Relaxed structures: Ga(010) on HfN(001) (rock salt structure)

The metal film is strained to fit the substrate, and the learned potential PET-MAD placed it. DFT then relaxed the substrate's upper half and the film's two nearest planes, with the rest of the film rigid.

The strained film alone (60 Ga atoms), relaxed in r2SCAN+rVV10:
60
Lattice="3.1926 9.5779 0 -9.5779 3.1926 0 0 0 29.7368" pbc="T T F"
Ga -5.823 3.793 14.581
Ga 1.573 7.122 14.727
Ga -6.217 8.329 14.655
Ga -1.876 8.989 14.681
Ga -7.34 5.915 14.818
Ga -3.673 10.933 14.814
Ga -2.241 2.068 15.832
Ga -2.78 6.606 15.753
Ga 2.42 9.383 16.03
Ga -4.859 1.786 16.5
Ga -3.933 4.238 16.536
Ga -1.298 4.409 16.522
Ga 1.386 4.833 16.528
Ga -5.368 6.43 16.527
Ga -5.848 10.428 16.543
Ga 0.307 2.26 16.562
Ga -7.703 3.319 16.552
Ga -0.358 6.835 16.573
Ga -3.984 8.74 16.569
Ga -0.074 9.355 16.744
Ga -0.765 2.239 18.973
Ga -7.028 3.625 18.973
Ga -2.559 4.263 18.973
Ga -5.873 6.07 18.973
Ga -1.403 6.709 18.973
Ga -7.667 8.094 18.973
Ga -3.197 8.733 18.973
Ga 1.273 9.371 18.973
Ga -6.511 10.54 18.973
Ga -2.042 11.179 18.973
Ga -2.999 1.92 20.398
Ga -9.263 3.306 20.398
Ga -4.793 3.944 20.398
Ga -0.324 4.583 20.398
Ga -8.108 5.751 20.398
Ga -3.638 6.39 20.398
Ga 0.832 7.028 20.398
Ga -5.432 8.414 20.398
Ga -0.962 9.052 20.398
Ga -4.276 10.859 20.398
Ga -2.239 2.029 22.755
Ga -5.553 3.836 22.755
Ga -1.084 4.474 22.755
Ga -7.348 5.86 22.755
Ga -2.878 6.498 22.755
Ga 1.592 7.137 22.755
Ga -6.192 8.305 22.755
Ga -1.722 8.944 22.755
Ga 2.747 9.582 22.755
Ga -3.516 10.968 22.755
Ga -4.474 1.709 24.179
Ga -0.005 2.348 24.179
Ga -7.788 3.516 24.179
Ga -3.319 4.155 24.179
Ga 1.151 4.793 24.179
Ga -5.113 6.179 24.179
Ga -0.643 6.817 24.179
Ga -3.957 8.624 24.179
Ga 0.512 9.263 24.179
Ga -5.751 10.649 24.179

The substrate's slab alone (40 Hf and 40 N atoms), relaxed in r2SCAN+rVV10:
80
Lattice="3.1926 9.5779 0 -9.5779 3.1926 0 0 0 29.7368" pbc="T T F"
N -4.789 1.596 5.5
N -1.596 1.596 5.5
N -7.981 4.788 5.5
N -4.789 4.788 5.5
N -1.596 4.788 5.5
N 1.596 4.788 5.5
N -4.789 7.981 5.5
N -1.596 7.981 5.5
N 1.596 7.981 5.5
N -4.789 11.174 5.5
Hf 0 0 5.663
Hf -6.385 3.192 5.663
Hf -3.192 3.192 5.663
Hf 0 3.192 5.663
Hf -6.385 6.385 5.663
Hf -3.192 6.385 5.663
Hf 0 6.385 5.663
Hf -6.385 9.578 5.663
Hf -3.193 9.578 5.663
Hf 0 9.578 5.663
N 0 0 7.816
Hf -4.789 1.596 7.816
Hf -1.596 1.596 7.816
N -6.385 3.193 7.816
N -3.193 3.193 7.816
N 0 3.193 7.816
Hf -7.982 4.789 7.816
Hf -4.789 4.789 7.816
Hf -1.596 4.789 7.816
Hf 1.596 4.789 7.816
N -6.385 6.385 7.816
N -3.193 6.385 7.816
N 0 6.385 7.816
Hf -4.789 7.981 7.816
Hf -1.596 7.981 7.816
Hf 1.596 7.981 7.816
N -6.385 9.578 7.816
N -3.193 9.578 7.816
N 0 9.578 7.816
Hf -4.789 11.174 7.816
Hf 0 0 10.061
N -4.789 1.596 10.098
N -1.596 1.596 10.098
Hf -6.385 3.192 10.061
Hf -3.193 3.192 10.061
Hf 0 3.192 10.061
N -7.982 4.789 10.098
N -4.789 4.789 10.098
N -1.596 4.789 10.098
N 1.596 4.789 10.098
Hf -6.385 6.385 10.061
Hf -3.193 6.385 10.061
Hf 0 6.385 10.061
N -4.789 7.981 10.098
N -1.596 7.981 10.098
N 1.596 7.981 10.098
Hf -6.385 9.578 10.061
Hf -3.193 9.578 10.061
Hf 0 9.578 10.061
N -4.789 11.174 10.098
Hf -4.789 1.596 12.236
Hf -1.596 1.596 12.236
Hf -7.981 4.789 12.236
Hf -4.789 4.789 12.236
Hf -1.596 4.789 12.236
Hf 1.597 4.789 12.236
Hf -4.789 7.981 12.236
Hf -1.596 7.981 12.236
Hf 1.597 7.981 12.236
Hf -4.789 11.174 12.236
N 0 0 12.389
N -6.385 3.192 12.389
N -3.192 3.192 12.389
N 0 3.192 12.389
N -6.385 6.385 12.389
N -3.192 6.385 12.389
N 0 6.385 12.389
N -6.385 9.578 12.389
N -3.192 9.578 12.389
N 0 9.578 12.389

The strained film alone (60 Ga atoms), relaxed in r2SCAN+rVV10:
60
Lattice="3.1926 9.5779 0 -9.5779 3.1926 0 0 0 29.7368" pbc="T T F"
Ga -2.176 2.145 14.588
Ga -5.641 3.931 14.581
Ga -1.172 4.57 14.582
Ga -7.284 5.976 14.588
Ga -2.814 6.614 14.588
Ga 1.656 7.253 14.588
Ga -6.28 8.401 14.581
Ga -1.81 9.04 14.581
Ga 2.659 9.678 14.582
Ga -3.453 11.084 14.588
Ga -4.421 1.82 16.046
Ga 0.048 2.459 16.046
Ga -7.867 3.608 16.043
Ga -3.397 4.247 16.043
Ga 1.072 4.885 16.043
Ga -5.06 6.29 16.046
Ga -0.59 6.929 16.046
Ga -4.036 8.716 16.043
Ga 0.434 9.355 16.043
Ga -5.699 10.76 16.046
Ga -0.779 2.348 18.441
Ga -7.043 3.734 18.441
Ga -2.573 4.373 18.441
Ga -5.887 6.18 18.441
Ga -1.418 6.818 18.441
Ga -7.681 8.204 18.441
Ga -3.212 8.842 18.441
Ga 1.258 9.481 18.441
Ga -6.526 10.649 18.441
Ga -2.056 11.288 18.441
Ga -3.014 2.029 19.866
Ga -9.278 3.415 19.866
Ga -4.808 4.053 19.866
Ga -0.338 4.692 19.866
Ga -8.122 5.86 19.866
Ga -3.652 6.499 19.866
Ga 0.817 7.137 19.866
Ga -5.447 8.523 19.866
Ga -0.977 9.161 19.866
Ga -4.291 10.968 19.866
Ga -2.254 2.138 22.223
Ga -5.568 3.945 22.223
Ga -1.098 4.583 22.223
Ga -7.362 5.969 22.223
Ga -2.892 6.607 22.223
Ga 1.577 7.246 22.223
Ga -6.207 8.414 22.223
Ga -1.737 9.053 22.223
Ga 2.733 9.691 22.223
Ga -3.531 11.077 22.223
Ga -4.489 1.818 23.648
Ga -0.019 2.457 23.648
Ga -7.803 3.625 23.648
Ga -3.333 4.264 23.648
Ga 1.137 4.902 23.648
Ga -5.127 6.288 23.648
Ga -0.658 6.927 23.648
Ga -3.972 8.734 23.648
Ga 0.498 9.372 23.648
Ga -5.766 10.758 23.648
